Relaxed structures from a DFT study of Bi on Si's site at the I3 (T2) stacking fault on (0001) in Si (P63/mmc)

They can include metastable forms, forms that only their symmetry keeps from distorting, and reference structures, such as a clean host or a free molecule. Many lattices were held, and may come from another functional. Learned potentials proposed many of the starting structures, and made any amorphous part.

A periodic cell with the fault and a point defect at one site (1 Bi and 239 Si atoms, charge +1), relaxed in r2SCAN:
240
Lattice="11.487 -6.632 0 0 13.264 0 0 0 31.6319" pbc="T T T"
Si 5.744 -3.318 0.014
Si 9.572 -3.316 0.014
Si 3.829 0 0.015
Si 7.659 -0.001 0.013
Si 1.915 3.315 0.015
Si 5.744 3.315 0.015
Si 9.574 3.316 0.014
Si -0.001 6.632 0.014
Si 3.829 6.633 0.013
Si 7.659 6.632 0.014
Si 1.915 9.946 0.014
Si -0.001 13.263 0.013
Si 9.57 -3.316 2.381
Si 3.829 -0.002 2.383
Si 7.66 -0.002 2.379
Si 11.485 0.001 2.381
Si 1.913 3.316 2.383
Si 5.745 3.316 2.383
Si 9.575 3.317 2.381
Si 3.829 6.634 2.379
Si 7.66 6.633 2.381
Si 11.484 6.63 2.379
Si 1.914 9.945 2.381
Si 5.744 9.945 2.381
Si 7.658 -4.422 3.18
Si 11.484 -4.423 3.173
Si 5.747 -1.108 3.172
Si 9.573 -1.106 3.18
Si 3.829 2.21 3.177
Si 7.662 2.209 3.172
Si 1.914 5.53 3.172
Si 5.744 5.53 3.172
Si 9.572 5.526 3.18
Si 0 8.842 3.18
Si 3.829 8.843 3.18
Si 1.911 12.156 3.172
Si 7.658 -4.421 5.549
Si 11.477 -4.425 5.538
Si 5.752 -1.113 5.538
Si 9.572 -1.105 5.549
Si 3.83 2.21 5.547
Si 7.668 2.207 5.538
Si 1.912 5.537 5.538
Si 5.746 5.537 5.538
Si 9.574 5.527 5.549
Si 0 8.842 5.549
Si 3.829 8.841 5.549
Si 1.907 12.151 5.538
Si 9.57 -3.315 6.347
Si 0.001 0 6.347
Si 3.829 -0.017 6.314
Si 7.657 0 6.346
Si 11.484 0.001 6.347
Si 1.9 3.324 6.314
Si 5.758 3.324 6.315
Si 9.575 3.317 6.347
Si 3.829 6.63 6.346
Si 7.661 6.633 6.347
Si 1.914 9.944 6.347
Si 5.744 9.944 6.347
Si 9.569 -3.315 8.716
Si 3.829 -0.047 8.677
Si 7.661 -0.002 8.716
Si 11.483 0.002 8.716
Si 1.874 3.339 8.676
Si 5.784 3.339 8.677
Si 9.577 3.317 8.716
Si 3.829 6.635 8.716
Si 7.662 6.634 8.716
Si 11.484 6.63 8.717
Si 1.913 9.943 8.716
Si 5.744 9.943 8.716
Si 3.829 2.211 9.261
Si 7.658 -4.422 9.522
Si 11.48 -4.424 9.517
Si 5.749 -1.111 9.517
Si 9.573 -1.106 9.521
Si 7.666 2.208 9.517
Si 1.913 5.534 9.516
Si 5.745 5.535 9.516
Si 9.572 5.526 9.521
Si 0 8.842 9.522
Si 3.829 8.844 9.521
Si 1.909 12.153 9.517
Si 7.658 -4.422 11.892
Si 11.426 -4.429 11.888
Si 5.78 -1.155 11.888
Si 9.568 -1.103 11.892
Bi 3.827 2.21 11.889
Si 7.718 2.203 11.888
Si 9.578 5.529 11.891
Si 1.891 5.582 11.888
Si 5.767 5.581 11.887
Si 0 8.842 11.892
Si 3.828 8.837 11.891
Si 1.878 12.11 11.888
Si 9.54 -3.305 12.703
Si 7.659 -0.001 12.706
Si 11.461 0.021 12.703
Si 9.604 3.327 12.703
Si 3.829 6.633 12.706
Si 11.486 6.631 12.707
Si 7.683 6.652 12.703
Si 1.908 9.915 12.703
Si 5.748 9.914 12.703
Si 3.829 -0.246 12.782
Si 1.701 3.439 12.782
Si 5.955 3.437 12.782
Si 9.568 -3.316 15.055
Si 3.83 -0.026 15.106
Si 7.666 -0.005 15.056
Si 11.484 0.003 15.055
Si 1.893 3.328 15.107
Si 5.766 3.329 15.106
Si 9.577 3.317 15.055
Si 3.83 6.641 15.056
Si 7.661 6.635 15.055
Si 11.48 6.627 15.056
Si 1.913 9.943 15.055
Si 5.746 9.943 15.055
Si 5.754 1.099 15.85
Si 9.572 -5.524 15.853
Si 7.656 -2.214 15.853
Si 11.464 -2.198 15.877
Si 1.905 1.099 15.851
Si 9.574 1.109 15.853
Si 3.829 4.434 15.851
Si 7.682 4.435 15.878
Si 1.911 7.736 15.853
Si 5.748 7.736 15.853
Si 3.829 11.026 15.878
Si 0.003 11.05 15.853
Si 9.574 -5.525 18.224
Si 7.656 -2.212 18.224
Si 11.478 -2.206 18.242
Si 1.914 1.105 18.224
Si 5.745 1.104 18.223
Si 9.572 1.107 18.224
Si 3.83 4.422 18.224
Si 7.668 4.426 18.242
Si 1.914 7.735 18.224
Si 5.745 7.735 18.224
Si 3.83 11.042 18.242
Si 0.003 11.053 18.224
Si 9.568 -3.317 19.022
Si 0 -0.001 19.016
Si 3.83 -0.003 19.014
Si 7.66 -0.001 19.015
Si 11.486 0.005 19.023
Si 1.913 3.317 19.014
Si 5.746 3.317 19.014
Si 9.579 3.315 19.023
Si 3.83 6.633 19.016
Si 7.661 6.637 19.022
Si 1.912 9.943 19.023
Si 5.748 9.943 19.023
Si 5.746 -3.319 21.371
Si 9.571 -3.317 21.37
Si 0.001 -0.001 21.366
Si 3.83 0 21.364
Si 7.658 -0.001 21.365
Si 1.915 3.315 21.365
Si 5.744 3.315 21.364
Si 9.576 3.315 21.37
Si 0 6.634 21.371
Si 3.83 6.631 21.366
Si 7.659 6.634 21.37
Si 1.913 9.946 21.37
Si 7.659 -4.422 22.165
Si 1.916 -1.106 22.156
Si 5.744 -1.106 22.156
Si 9.573 -1.106 22.158
Si 0.001 2.21 22.156
Si 3.83 2.21 22.156
Si 7.659 2.21 22.156
Si 1.915 5.526 22.156
Si 5.744 5.526 22.156
Si 9.574 5.526 22.158
Si 0.001 8.842 22.165
Si 3.83 8.841 22.158
Si 7.659 -4.422 24.531
Si 1.916 -1.106 24.525
Si 5.744 -1.106 24.525
Si 9.573 -1.106 24.527
Si 0.001 2.21 24.525
Si 3.83 2.21 24.525
Si 7.659 2.21 24.525
Si 1.916 5.526 24.525
Si 5.744 5.526 24.525
Si 9.574 5.526 24.527
Si 0.001 8.842 24.531
Si 3.83 8.841 24.527
Si 5.744 -3.316 25.322
Si 9.574 -3.316 25.322
Si 0.001 0 25.321
Si 3.83 0 25.321
Si 7.658 0 25.321
Si 1.915 3.315 25.321
Si 5.744 3.315 25.321
Si 9.572 3.316 25.322
Si 0.001 6.63 25.322
Si 3.83 6.631 25.321
Si 7.658 6.63 25.322
Si 1.916 9.948 25.322
Si 5.744 -3.316 27.688
Si 9.574 -3.317 27.688
Si 0.001 0 27.688
Si 3.829 -0.001 27.688
Si 7.658 0 27.688
Si 1.915 3.315 27.688
Si 5.744 3.315 27.688
Si 9.572 3.315 27.688
Si 0.001 6.631 27.688
Si 3.829 6.631 27.688
Si 7.658 6.631 27.688
Si 1.915 9.948 27.688
Si 7.659 -4.422 28.482
Si 1.916 -1.106 28.484
Si 5.744 -1.106 28.484
Si 9.573 -1.106 28.483
Si 0.001 2.21 28.484
Si 3.83 2.21 28.484
Si 7.658 2.21 28.484
Si 1.915 5.526 28.484
Si 5.744 5.526 28.484
Si 9.573 5.526 28.483
Si 0.001 8.842 28.483
Si 3.83 8.842 28.483
Si 7.658 -4.422 30.849
Si 9.573 -1.106 30.849
Si 9.573 5.526 30.849
Si 0.001 8.842 30.849
Si 3.83 8.843 30.849
Si 1.915 -1.106 30.851
Si 5.744 -1.106 30.851
Si 0 2.21 30.851
Si 3.83 2.21 30.851
Si 7.659 2.21 30.851
Si 1.915 5.526 30.851
Si 5.744 5.526 30.851

A periodic cell with the fault and a point defect at one site (1 Bi and 239 Si atoms, charge +1), relaxed in r2SCAN:
240
Lattice="11.487 -6.632 0 0 13.264 0 0 0 31.6319" pbc="T T T"
Si 9.566 -3.314 0.011
Si 0 0 0.007
Si 7.658 0 0.007
Si 11.482 0.005 0.011
Si 9.58 3.318 0.011
Si 3.829 6.631 0.007
Si 7.663 6.637 0.011
Si 1.913 9.941 0.011
Si 5.745 9.941 0.011
Si 3.829 -0.245 2.305
Si 1.703 3.439 2.305
Si 5.955 3.438 2.305
Si 9.54 -3.306 2.381
Si 0.001 0 2.375
Si 7.658 0 2.375
Si 11.462 0.022 2.381
Si 9.605 3.327 2.381
Si 3.83 6.632 2.375
Si 7.683 6.655 2.381
Si 1.907 9.915 2.381
Si 5.751 9.916 2.381
Si 7.658 -4.421 3.199
Si 11.427 -4.428 3.201
Si 5.781 -1.153 3.201
Si 9.568 -1.103 3.194
Bi 3.829 2.211 3.211
Si 7.719 2.204 3.201
Si 9.578 5.53 3.194
Si 1.892 5.583 3.201
Si 5.768 5.583 3.201
Si 0 8.843 3.199
Si 3.829 8.837 3.194
Si 1.879 12.11 3.201
Si 7.658 -4.421 5.567
Si 11.479 -4.424 5.571
Si 5.751 -1.111 5.571
Si 9.574 -1.105 5.564
Si 7.667 2.208 5.571
Si 1.913 5.536 5.571
Si 5.746 5.536 5.571
Si 9.572 5.527 5.564
Si 0.001 8.843 5.567
Si 3.83 8.844 5.564
Si 1.908 12.153 5.571
Si 3.829 2.211 5.837
Si 9.568 -3.313 6.372
Si 3.829 -0.049 6.412
Si 7.662 -0.002 6.372
Si 11.483 0.003 6.372
Si 1.872 3.341 6.412
Si 5.786 3.341 6.412
Si 9.577 3.319 6.372
Si 3.829 6.636 6.372
Si 7.662 6.635 6.372
Si 11.484 6.63 6.372
Si 1.915 9.943 6.372
Si 5.744 9.943 6.372
Si 9.57 -3.314 8.741
Si 0.001 0 8.742
Si 7.658 0.001 8.742
Si 11.485 0.001 8.741
Si 9.575 3.318 8.741
Si 3.829 6.631 8.742
Si 7.661 6.634 8.741
Si 1.915 9.945 8.741
Si 5.744 9.945 8.741
Si 3.829 -0.018 8.774
Si 1.899 3.325 8.774
Si 5.759 3.325 8.774
Si 7.658 -4.421 9.539
Si 9.572 -1.105 9.539
Si 3.829 2.211 9.54
Si 9.573 5.527 9.539
Si 0 8.843 9.539
Si 3.83 8.842 9.539
Si 11.476 -4.425 9.55
Si 5.753 -1.113 9.55
Si 7.669 2.207 9.55
Si 1.913 5.538 9.55
Si 5.746 5.538 9.55
Si 1.906 12.151 9.55
Si 7.658 -4.421 11.909
Si 11.483 -4.423 11.917
Si 5.747 -1.108 11.917
Si 9.574 -1.106 11.909
Si 3.829 2.211 11.911
Si 7.662 2.209 11.917
Si 1.914 5.531 11.917
Si 5.744 5.531 11.917
Si 9.572 5.526 11.909
Si 0 8.842 11.909
Si 3.829 8.844 11.909
Si 1.911 12.156 11.917
Si 9.57 -3.315 12.704
Si 3.829 -0.002 12.701
Si 7.661 -0.002 12.706
Si 11.485 0.001 12.704
Si 1.913 3.316 12.701
Si 5.745 3.316 12.701
Si 9.575 3.317 12.704
Si 3.829 6.635 12.706
Si 7.66 6.633 12.704
Si 11.484 6.63 12.706
Si 1.914 9.945 12.704
Si 5.744 9.945 12.704
Si 5.744 -3.317 15.053
Si 9.572 -3.316 15.053
Si 0 0 15.054
Si 3.829 0 15.051
Si 7.659 -0.001 15.054
Si 1.915 3.316 15.051
Si 5.744 3.316 15.051
Si 9.574 3.316 15.052
Si -0.001 6.633 15.053
Si 3.829 6.633 15.054
Si 7.659 6.633 15.053
Si 1.915 9.947 15.053
Si 9.573 -5.526 15.844
Si 3.829 -2.211 15.841
Si 7.658 -2.211 15.844
Si 1.915 1.105 15.841
Si 5.744 1.105 15.841
Si 9.573 1.106 15.844
Si 0 4.421 15.841
Si 3.829 4.421 15.841
Si 7.658 4.421 15.841
Si 1.914 7.737 15.844
Si 5.744 7.737 15.844
Si 0.001 11.053 15.844
Si 9.573 -5.527 18.213
Si 3.829 -2.21 18.212
Si 7.658 -2.211 18.213
Si 1.915 1.105 18.212
Si 5.743 1.105 18.212
Si 9.573 1.105 18.213
Si 0.001 4.421 18.212
Si 3.829 4.421 18.212
Si 7.658 4.421 18.212
Si 1.915 7.737 18.213
Si 5.744 7.737 18.213
Si 0 11.053 18.213
Si 5.744 -3.316 19.003
Si 9.574 -3.316 19.003
Si 0.001 0 19.003
Si 3.829 0 19.003
Si 7.658 0 19.003
Si 1.915 3.316 19.002
Si 5.744 3.316 19.003
Si 9.572 3.316 19.003
Si 0.001 6.632 19.003
Si 3.829 6.631 19.003
Si 7.658 6.631 19.003
Si 1.915 9.948 19.003
Si 5.743 -3.316 21.351
Si 9.573 -3.316 21.351
Si 0.001 0 21.353
Si 3.829 0 21.352
Si 7.657 0 21.352
Si 1.915 3.316 21.352
Si 5.743 3.316 21.352
Si 9.572 3.316 21.351
Si 0 6.631 21.351
Si 3.829 6.631 21.352
Si 7.657 6.631 21.351
Si 1.915 9.948 21.351
Si 7.658 -4.422 22.14
Si 1.916 -1.105 22.144
Si 5.743 -1.105 22.144
Si 9.572 -1.105 22.14
Si 0.001 2.211 22.143
Si 3.829 2.211 22.143
Si 7.657 2.211 22.144
Si 1.914 5.526 22.143
Si 5.744 5.526 22.144
Si 9.573 5.527 22.14
Si 0 8.842 22.14
Si 3.829 8.842 22.14
Si 7.658 -4.422 24.508
Si 1.916 -1.105 24.513
Si 5.743 -1.105 24.513
Si 9.573 -1.106 24.507
Si 0.001 2.211 24.513
Si 3.829 2.211 24.513
Si 7.658 2.211 24.513
Si 1.914 5.526 24.513
Si 5.744 5.526 24.513
Si 9.572 5.526 24.507
Si 0 8.843 24.508
Si 3.829 8.843 24.507
Si 9.571 -3.315 25.304
Si 3.829 0.002 25.312
Si 7.659 -0.001 25.303
Si 11.486 0 25.304
Si 1.916 3.315 25.311
Si 5.742 3.315 25.312
Si 9.574 3.317 25.304
Si 3.829 6.633 25.303
Si 7.659 6.632 25.304
Si 11.486 6.631 25.303
Si 1.915 9.946 25.304
Si 5.743 9.946 25.304
Si 9.569 -3.314 27.67
Si 3.829 -0.001 27.681
Si 7.662 -0.002 27.668
Si 11.483 0.002 27.67
Si 1.914 3.316 27.681
Si 5.744 3.316 27.681
Si 9.576 3.318 27.67
Si 3.829 6.636 27.668
Si 7.662 6.634 27.67
Si 11.483 6.63 27.668
Si 1.915 9.944 27.67
Si 5.743 9.944 27.67
Si 7.658 -4.421 28.47
Si 11.48 -4.424 28.461
Si 5.749 -1.11 28.461
Si 9.574 -1.106 28.472
Si 3.829 2.211 28.487
Si 7.665 2.208 28.461
Si 1.913 5.534 28.461
Si 5.745 5.534 28.461
Si 9.572 5.526 28.472
Si 0 8.843 28.47
Si 3.829 8.843 28.472
Si 1.909 12.154 28.461
Si 7.658 -4.421 30.837
Si 11.468 -4.427 30.825
Si 5.758 -1.119 30.825
Si 9.573 -1.105 30.841
Si 7.678 2.205 30.825
Si 1.91 5.546 30.825
Si 5.749 5.546 30.825
Si 9.573 5.527 30.841
Si 0 8.843 30.837
Si 3.829 8.842 30.841
Si 1.9 12.145 30.825
Si 3.829 2.211 30.868
Si 3.829 -0.031 31.594
Si 1.888 3.331 31.594
Si 5.77 3.331 31.594

A periodic cell with the fault and a point defect at one site (1 Bi and 239 Si atoms, charge +1), relaxed in r2SCAN:
240
Lattice="11.487 -6.632 0 0 13.264 0 0 0 31.6319" pbc="T T T"
Si 5.747 -3.318 0.025
Si 9.535 -3.268 0.032
Bi 0 0 0.043
Si 3.889 0.007 0.032
Si 7.658 0 0.03
Si 5.74 3.313 0.026
Si 9.549 3.259 0.031
Si 1.951 3.364 0.032
Si 0.001 6.636 0.026
Si 3.83 6.631 0.03
Si 7.598 6.64 0.032
Si 1.938 9.891 0.032
Si 5.742 -3.315 2.395
Si 9.565 -3.311 2.402
Si 3.837 0.003 2.402
Si 7.659 0 2.398
Si 1.922 3.321 2.402
Si 5.746 3.317 2.395
Si 9.573 3.307 2.401
Si 0.001 6.63 2.396
Si 3.83 6.632 2.397
Si 7.65 6.636 2.401
Si 1.916 9.939 2.402
Si 0 0 2.669
Si 7.654 -4.419 3.203
Si 1.957 -1.13 3.243
Si 5.748 -1.107 3.203
Si 9.573 -1.101 3.203
Si 3.834 2.213 3.203
Si 7.656 2.208 3.203
Si 0 2.259 3.243
Si 1.916 5.531 3.203
Si 5.741 5.525 3.203
Si 9.53 5.502 3.243
Si 0.001 8.837 3.204
Si 3.834 8.84 3.203
Si 7.66 -4.422 5.574
Si 1.932 -1.115 5.605
Si 5.747 -1.107 5.572
Si 9.574 -1.101 5.572
Si 0.001 2.229 5.606
Si 3.829 2.21 5.574
Si 7.656 2.209 5.572
Si 1.916 5.53 5.572
Si 5.742 5.525 5.572
Si 9.558 5.517 5.606
Si 0.001 8.844 5.574
Si 3.834 8.841 5.572
Si 5.746 -3.316 6.372
Si 9.565 -3.308 6.382
Si 0.001 0 6.369
Si 3.841 0.003 6.382
Si 7.659 0 6.371
Si 1.924 3.324 6.382
Si 5.743 3.315 6.372
Si 9.571 3.304 6.382
Si 0.001 6.633 6.372
Si 3.83 6.632 6.371
Si 7.648 6.635 6.382
Si 1.919 9.936 6.382
Si 5.744 -3.315 8.74
Si 9.57 -3.313 8.747
Si 0.001 0.001 8.739
Si 3.834 0.003 8.747
Si 7.659 0.001 8.739
Si 1.919 3.319 8.747
Si 5.745 3.317 8.74
Si 9.573 3.312 8.747
Si 0.001 6.632 8.74
Si 3.83 6.632 8.739
Si 7.655 6.635 8.747
Si 1.916 9.944 8.747
Si 7.657 -4.419 9.541
Si 1.917 -1.105 9.534
Si 5.747 -1.106 9.539
Si 9.574 -1.102 9.539
Si 0.001 2.212 9.534
Si 3.833 2.213 9.541
Si 7.657 2.21 9.539
Si 1.916 5.53 9.539
Si 5.743 5.526 9.539
Si 9.573 5.527 9.534
Si 0.001 8.841 9.541
Si 3.833 8.842 9.539
Si 7.658 -4.42 11.908
Si 1.916 -1.105 11.904
Si 5.745 -1.105 11.907
Si 9.574 -1.103 11.908
Si 0.001 2.212 11.904
Si 3.831 2.212 11.909
Si 7.658 2.211 11.907
Si 1.915 5.529 11.908
Si 5.743 5.527 11.907
Si 9.573 5.528 11.903
Si 0.001 8.843 11.909
Si 3.831 8.843 11.907
Si 5.744 -3.315 12.7
Si 9.574 -3.315 12.696
Si 0.001 0.001 12.695
Si 3.83 0 12.696
Si 7.659 0.001 12.699
Si 1.915 3.317 12.697
Si 5.744 3.317 12.7
Si 9.573 3.317 12.696
Si 0.001 6.633 12.7
Si 3.83 6.633 12.699
Si 7.659 6.632 12.696
Si 1.916 9.949 12.696
Si 5.744 -3.315 15.048
Si 9.574 -3.315 15.045
Si 0.001 0.001 15.044
Si 3.829 0.001 15.045
Si 7.659 0.001 15.047
Si 1.915 3.317 15.045
Si 5.744 3.317 15.048
Si 9.573 3.318 15.045
Si 0.001 6.633 15.048
Si 3.83 6.633 15.047
Si 7.659 6.633 15.045
Si 1.915 9.949 15.045
Si 9.573 -5.526 15.836
Si 3.829 -2.21 15.836
Si 7.66 -2.21 15.837
Si 1.915 1.106 15.836
Si 5.743 1.106 15.837
Si 9.573 1.107 15.837
Si 0 4.422 15.837
Si 3.828 4.422 15.837
Si 7.659 4.422 15.836
Si 1.915 7.739 15.837
Si 5.745 7.737 15.837
Si 0.001 11.055 15.836
Si 9.573 -5.526 18.207
Si 3.828 -2.21 18.206
Si 7.659 -2.211 18.207
Si 1.914 1.106 18.207
Si 5.742 1.105 18.207
Si 9.572 1.107 18.207
Si 0 4.421 18.206
Si 3.828 4.421 18.207
Si 7.658 4.422 18.206
Si 1.914 7.739 18.207
Si 5.744 7.737 18.207
Si 0 11.054 18.207
Si 5.743 -3.315 18.994
Si 9.574 -3.316 18.998
Si 0 0.001 18.998
Si 3.828 0 18.998
Si 7.658 0.001 18.995
Si 1.913 3.316 18.998
Si 5.744 3.317 18.995
Si 9.572 3.318 18.998
Si 0 6.633 18.995
Si 3.829 6.633 18.995
Si 7.659 6.632 18.998
Si 1.915 9.95 18.998
Si 11.486 -6.632 21.348
Si 5.742 -3.316 21.342
Si 9.572 -3.317 21.348
Si 3.827 -0.001 21.348
Si 7.657 0 21.343
Si 11.486 -0.001 21.343
Si 1.912 3.315 21.348
Si 5.743 3.316 21.343
Si 9.571 3.317 21.348
Si 3.828 6.632 21.343
Si 7.658 6.631 21.348
Si 1.913 9.949 21.348
Si 7.655 -4.42 22.134
Si 1.912 -1.104 22.143
Si 5.744 -1.106 22.134
Si 9.572 -1.104 22.135
Si -0.001 2.209 22.143
Si 3.83 2.211 22.134
Si 7.656 2.21 22.134
Si 11.486 2.209 22.134
Si 1.913 5.528 22.134
Si 5.741 5.526 22.134
Si 9.573 5.528 22.143
Si 3.829 8.842 22.134
Si 7.653 -4.419 24.501
Si 1.914 -1.106 24.514
Si 5.746 -1.107 24.502
Si 9.572 -1.102 24.502
Si -0.001 2.211 24.515
Si 3.833 2.213 24.501
Si 7.654 2.208 24.502
Si 1.914 5.53 24.502
Si 5.74 5.524 24.502
Si 9.571 5.526 24.515
Si -0.001 8.837 24.501
Si 3.831 8.84 24.502
Si 5.741 -3.315 25.304
Si 9.565 -3.312 25.294
Si -0.001 0 25.321
Si 3.835 0.002 25.293
Si 7.657 -0.001 25.302
Si 1.92 3.32 25.293
Si 5.745 3.316 25.305
Si 9.571 3.308 25.293
Si 0 6.63 25.305
Si 3.829 6.632 25.302
Si 7.65 6.635 25.293
Si 1.914 9.94 25.293
Si 5.741 -3.316 27.673
Si 9.557 -3.304 27.657
Si -0.001 -0.001 27.701
Si 3.847 0.006 27.656
Si 7.658 -0.001 27.669
Si 1.929 3.328 27.657
Si 5.745 3.315 27.673
Si 9.569 3.296 27.657
Si 0 6.63 27.673
Si 3.829 6.631 27.669
Si 7.639 6.638 27.657
Si 1.918 9.928 27.656
Si 1.941 -1.122 28.426
Si 0 2.241 28.426
Si 9.545 5.511 28.427
Si 7.656 -4.421 28.47
Si 5.75 -1.107 28.475
Si 9.571 -1.099 28.475
Si 3.83 2.21 28.471
Si 7.654 2.205 28.475
Si 1.917 5.532 28.475
Si 5.737 5.524 28.475
Si 0 8.841 28.471
Si 3.833 8.837 28.475
Si 7.657 -4.421 30.839
Si 2.126 -1.228 30.768
Si 5.776 -1.115 30.845
Si 9.566 -1.073 30.845
Si 3.83 2.21 30.839
Si 7.634 2.188 30.845
Si 0 2.456 30.769
Si 9.361 5.404 30.769
Si 5.712 5.516 30.845
Si 1.923 5.559 30.845
Si 0 8.841 30.839
Si 3.854 8.819 30.845
